Relaxed structures: R-3m SmSI(0001) on P-3m1 SnSe2(0001)

3 cells of SmSI(0001) on 4 of SnSe2(0001), with [1-100] along [11-20]; the film is strained by −2.8% and −2.8% in the plane and +3.0% along its normal. The learned potential PET-MAD placed the film on the substrate, for up to three pairs of terminations. DFT then relaxed up to 6 Å on each side of the interface, with the rest of the substrate held and the rest of the film rigid, and the same atoms of each slab alone.

The interface (12 I, 12 S, 32 Se, 12 Sm and 16 Sn atoms), relaxed in r2SCAN+rVV10:
84
Lattice="7.669 0 0 -3.8345 6.6416 0 0 0 57.6" pbc="T T F"
Se 1.925 1.112 6.788
Se 5.759 1.112 6.788
Se 0.008 4.433 6.788
Se 3.842 4.433 6.788
Sn 0.008 0.003 8.356
Sn 3.842 0.003 8.356
Sn -1.909 3.324 8.356
Sn 1.925 3.324 8.356
Se 0.005 2.217 9.929
Se 3.839 2.217 9.929
Se -1.912 5.537 9.929
Se 1.922 5.537 9.929
Se 1.917 1.107 12.963
Se 5.752 1.107 12.963
Se 0 4.428 12.963
Se 3.835 4.428 12.963
Sn 0 0 14.538
Sn 3.834 0 14.538
Sn -1.917 3.321 14.538
Sn 1.917 3.321 14.538
Se 0 2.214 16.113
Se 3.835 2.214 16.113
Se -1.917 5.535 16.113
Se 1.917 5.535 16.113
Se 1.917 1.107 19.183
Se 5.752 1.107 19.183
Se 0 4.428 19.183
Se 3.835 4.428 19.183
Sn 0 0 20.758
Sn 3.834 0 20.758
Sn -1.917 3.321 20.758
Sn 1.917 3.321 20.758
Se 0 2.214 22.334
Se 3.835 2.214 22.334
Se -1.917 5.535 22.334
Se 1.917 5.535 22.334
Se 1.915 1.104 25.359
Se 5.745 1.115 25.361
Se -0.005 4.422 25.366
Se 3.824 4.42 25.363
Sn 3.824 0 26.932
Sn 1.913 3.322 26.939
Sn 5.747 3.313 26.942
Sn 3.829 6.64 26.924
Se 0.015 2.206 28.509
Se 3.822 2.211 28.518
Se -1.933 5.514 28.5
Se 1.904 5.559 28.496
I 2.281 0.139 32.083
I 6.089 2.329 32.075
I 2.284 4.515 32.091
Sm 7.386 0.115 34.122
Sm 3.551 2.328 34.138
Sm -0.284 4.542 34.122
S 4.832 0.11 34.973
S 0.989 2.328 34.976
S 4.832 4.547 34.974
S 7.386 0.113 37.017
S 3.551 2.327 37.017
S -0.283 4.541 37.017
Sm 4.831 0.113 37.857
Sm 0.996 2.326 37.857
Sm 4.831 4.54 37.857
I 2.272 0.114 39.904
I 6.107 2.328 39.904
I 2.273 4.542 39.904
I 7.386 0.112 43.284
I 3.551 2.325 43.284
I -0.283 4.539 43.284
Sm 4.83 0.113 45.333
Sm 0.996 2.327 45.333
Sm 4.83 4.541 45.333
S 2.274 0.113 46.171
S 6.108 2.327 46.171
S 2.274 4.541 46.171
S 4.835 0.116 48.167
S 1.001 2.33 48.167
S 4.835 4.544 48.167
Sm 2.28 0.116 48.956
Sm 6.114 2.33 48.956
Sm 2.28 4.544 48.956
I 7.391 0.119 50.949
I 3.557 2.333 50.949
I -0.278 4.547 50.949

The strained slab of R-3m SmSI(0001) alone (12 I, 12 S and 12 Sm atoms), relaxed in r2SCAN+rVV10:
36
Lattice="7.669 0 0 -3.8345 6.6416 0 0 0 32" pbc="T T F"
I 2.271 0.11 6.48
I 6.106 2.324 6.48
I 2.271 4.538 6.48
Sm 7.384 0.11 8.529
Sm 3.55 2.324 8.529
Sm -0.285 4.538 8.53
S 4.828 0.11 9.38
S 0.993 2.324 9.38
S 4.828 4.538 9.38
S 7.385 0.112 11.428
S 3.55 2.326 11.428
S -0.284 4.539 11.428
Sm 4.83 0.111 12.268
Sm 0.996 2.325 12.268
Sm 4.83 4.539 12.268
I 2.272 0.113 14.315
I 6.106 2.327 14.315
I 2.272 4.541 14.315
I 7.385 0.111 17.695
I 3.55 2.324 17.695
I -0.284 4.538 17.695
Sm 4.829 0.112 19.744
Sm 0.995 2.326 19.744
Sm 4.829 4.54 19.744
S 2.273 0.112 20.582
S 6.107 2.326 20.582
S 2.273 4.54 20.582
S 4.834 0.115 22.578
S 1 2.329 22.578
S 4.834 4.543 22.578
Sm 2.279 0.115 23.367
Sm 6.113 2.329 23.367
Sm 2.279 4.543 23.367
I 7.391 0.118 25.36
I 3.556 2.332 25.36
I -0.278 4.546 25.36
